Relaxed structures: Hg0.125Mg0.875S/GaAs on GaAs(110)

Each layer is strained to the substrate's lattice, and an alloy is one quasirandom cell.

A superlattice of the two layers (As32Ga32Hg4Mg28S32), relaxed in r2SCAN:
128
Lattice="7.9917 0 0 0 11.302 0 0 0 32.116" pbc="T T T"
Hg 0.002 0.066 0.865
S 2.002 4.102 1.006
S 5.992 4.1 1.029
S 2.038 9.715 1.023
S 5.957 9.722 1.013
Mg 0.001 5.53 1.061
Mg 3.997 5.54 1.065
Mg 3.995 11.174 1.073
Mg 2.006 2.647 3.012
Mg 1.995 8.3 3.031
Mg 6.003 8.306 3.014
S 3.999 1.248 3.086
Mg 5.99 2.658 3.052
S 4.004 6.914 3.071
S 7.99 6.903 3.072
S 0.001 1.309 3.166
S 2.009 4.165 4.918
S 5.986 4.091 5.04
S 2.005 9.705 5.037
S 5.995 9.694 5.023
Mg 4.016 5.517 5.063
Mg 7.976 5.503 5.069
Mg 0.001 11.097 5.051
Mg 4.004 11.113 5.06
S 7.923 1.242 7.004
Hg 2.025 2.706 7.02
Mg 5.984 2.7 7.049
Mg 2.002 8.295 7.036
Mg 5.988 8.296 7.03
S 4.082 1.183 7.07
S 3.996 6.884 7.072
S 7.99 6.895 7.073
S 1.999 4.139 9.136
S 5.992 4.079 9.063
Mg 4.011 5.512 9.094
Mg 7.975 5.509 9.089
S 2.073 9.648 9.061
S 5.899 9.635 9.061
Mg 3.992 11.141 9.096
Hg 7.976 11.124 9.124
S 3.996 1.244 11.093
Mg 2.011 2.663 11.074
Mg 5.974 2.68 11.064
S 4.004 6.89 11.115
S 7.979 6.905 11.099
Mg 2.001 8.282 11.073
Mg 5.986 8.298 11.08
S 7.985 1.31 11.203
S 1.998 4.146 12.984
S 1.998 9.716 13.046
S 5.991 9.727 13.048
S 5.988 4.085 13.061
Mg 4 5.486 13.111
Mg 7.982 5.485 13.093
Mg 0.005 11.115 13.127
Mg 3.988 11.126 13.091
S 4.034 1.232 15.104
S 7.953 1.234 15.126
Mg 5.995 2.69 15.057
S 3.998 6.938 15.121
S 7.987 6.933 15.11
Mg 1.996 8.363 15.073
Mg 5.993 8.374 15.071
Hg 2 2.881 15.266
As 5.993 4.325 17.074
As 1.996 9.989 17.08
As 5.995 9.972 17.101
Ga 4.002 0.055 17.155
Ga 7.985 0.058 17.168
As 1.997 4.453 17.241
Ga 4.048 5.762 17.186
Ga 7.938 5.763 17.182
As 4.003 1.574 19.086
As 7.984 1.577 19.092
Ga 5.993 3.009 19.12
As 4.001 7.249 19.122
As 7.986 7.25 19.12
Ga 1.998 8.668 19.111
Ga 5.993 8.673 19.144
Ga 1.998 2.971 19.171
Ga 0.001 0.168 21.103
Ga 3.994 0.169 21.104
As 5.993 4.397 21.132
Ga 0 5.81 21.111
Ga 3.996 5.81 21.111
As 1.998 10.052 21.129
As 5.994 10.061 21.148
As 1.998 4.396 21.155
As 0.001 1.577 23.107
As 3.995 1.574 23.114
Ga 5.993 2.987 23.131
As 0 7.224 23.114
As 3.996 7.224 23.112
Ga 1.998 8.639 23.128
Ga 5.993 8.638 23.136
Ga 1.998 2.987 23.151
Ga 0 0.159 25.098
Ga 3.996 0.159 25.114
As 1.998 4.403 25.143
As 5.994 4.4 25.133
Ga 3.997 5.816 25.114
Ga 7.991 5.816 25.119
As 1.997 10.05 25.131
As 5.995 10.05 25.136
As 0 1.571 27.092
As 3.996 1.57 27.115
Ga 2 2.985 27.138
Ga 5.993 2.985 27.136
As 0 7.228 27.118
As 3.997 7.236 27.104
Ga 1.997 8.645 27.141
Ga 5.995 8.644 27.142
Ga 0 0.143 29.072
Ga 3.997 0.18 29.127
As 2.004 4.426 29.124
As 5.988 4.423 29.13
Ga 0 5.844 29.135
Ga 3.997 5.848 29.11
As 2.006 10.05 29.159
As 5.987 10.049 29.157
As 0.001 1.628 31.001
Ga 2.051 2.939 31.056
Ga 5.942 2.936 31.07
Ga 2.004 8.533 31.091
Ga 5.989 8.532 31.087
As 3.995 1.501 31.17
As 3.997 7.146 31.154
As 0 7.161 31.17
